Relaxed structures from a DFT study of gaseous SnMe3(SiCl3); name: trimethyl(trichlorosilyl)tin

They can include metastable forms and fragments. An ion may have rearranged or come apart. Learned potentials proposed many of the starting structures.

The neutral form of SnMe3(SiCl3) (3 C, 3 Cl, 9 H, 1 Si and 1 Sn atoms, singlet), relaxed in ωB97X-D3(BJ):
17
pbc="F F F"
Sn -0.135 0.138 -0.082
C -1.628 0.532 1.385
H -1.172 0.951 2.294
H -2.361 1.253 0.995
H -2.156 -0.395 1.653
C 0.953 1.903 -0.567
H 0.28 2.655 -1.004
H 1.416 2.329 0.336
H 1.747 1.678 -1.294
C -0.981 -0.748 -1.824
H -0.195 -0.981 -2.557
H -1.701 -0.058 -2.289
H -1.505 -1.68 -1.565
Cl 3.006 -1.971 -0.403
Si 1.495 -1.522 0.908
Cl 0.573 -3.286 1.398
Cl 2.367 -0.798 2.616

The cation of SnMe3(SiCl3) (3 C, 3 Cl, 9 H, 1 Si and 1 Sn atoms, charge +1, doublet), relaxed in ωB97X-D3(BJ):
17
pbc="F F F"
Sn 0.252 0.463 -0.04
C 1.895 -0.039 1.185
H 2.567 0.833 1.232
H 1.557 -0.28 2.202
H 2.446 -0.888 0.759
C -1.285 1.658 0.773
H -2.191 1.591 0.156
H -1.507 1.349 1.804
H -0.939 2.704 0.783
C 0.511 0.442 -2.134
H 1.116 -0.423 -2.437
H 1.04 1.364 -2.424
H -0.463 0.418 -2.641
Cl -2.717 -1.726 -0.946
Si -1.087 -1.998 0.17
Cl 0.232 -3.299 -0.571
Cl -1.426 -2.166 2.129

The anion of SnMe3(SiCl3) (3 C, 3 Cl, 9 H, 1 Si and 1 Sn atoms, charge -1, doublet), relaxed in ωB97X-D3(BJ):
17
pbc="F F F"
Sn -0.047 0.025 -0.009
C -1.699 0.653 1.24
H -1.329 1.052 2.198
H -2.285 1.439 0.736
H -2.366 -0.196 1.457
C 0.947 1.886 -0.522
H 0.228 2.597 -0.963
H 1.391 2.338 0.378
H 1.753 1.696 -1.248
C -1.009 -0.572 -1.854
H -0.254 -0.861 -2.603
H -1.61 0.257 -2.262
H -1.671 -1.435 -1.683
Cl 2.756 -2.012 -0.464
Si 1.254 -2.016 1.057
Cl 1.814 -4.012 1.931
Cl 2.128 -0.841 2.612

The neutral form of SnMe2(SiCl3) (2 C, 3 Cl, 6 H, 1 Si and 1 Sn atoms, doublet), relaxed in ωB97X-D3(BJ):
13
pbc="F F F"
Sn -0.882 -0.123 0.174
C -0.39 -1.739 -1.147
H -0.335 -2.688 -0.596
H 0.59 -1.535 -1.606
H -1.143 -1.83 -1.943
C -0.818 1.726 -0.911
H -0.978 2.577 -0.234
H -1.588 1.741 -1.696
H 0.173 1.825 -1.381
Cl 1.022 -1.735 3.049
Si 0.932 -0.015 1.945
Cl 2.785 0.257 1.103
Cl 0.63 1.539 3.242

The cation of SnMe2(SiCl3) (2 C, 3 Cl, 6 H, 1 Si and 1 Sn atoms, charge +1, singlet), relaxed in ωB97X-D3(BJ):
13
pbc="F F F"
Sn -0.13 0.001 -0.097
C -0.343 -1.76 -1.225
H -0.537 -2.616 -0.563
H 0.608 -1.943 -1.753
H -1.147 -1.653 -1.965
C -0.876 1.77 -0.949
H -0.799 2.614 -0.252
H -1.925 1.614 -1.245
H -0.297 1.988 -1.862
Cl 0.806 -1.769 3.031
Si 1.121 -0.007 2.123
Cl 3.037 0.217 1.533
Cl 0.482 1.544 3.224

The anion of SnMe2(SiCl3) (2 C, 3 Cl, 6 H, 1 Si and 1 Sn atoms, charge -1, singlet), relaxed in ωB97X-D3(BJ):
13
pbc="F F F"
Sn -1.421 -0.177 0.273
C -0.371 -1.625 -1.037
H -0.239 -2.597 -0.534
H 0.619 -1.252 -1.347
H -0.979 -1.792 -1.944
C -0.766 1.609 -0.864
H -0.866 2.527 -0.263
H -1.407 1.718 -1.757
H 0.281 1.519 -1.198
Cl 1.147 -1.732 2.905
Si 0.719 -0.017 1.76
Cl 2.559 0.318 0.787
Cl 0.726 1.502 3.219
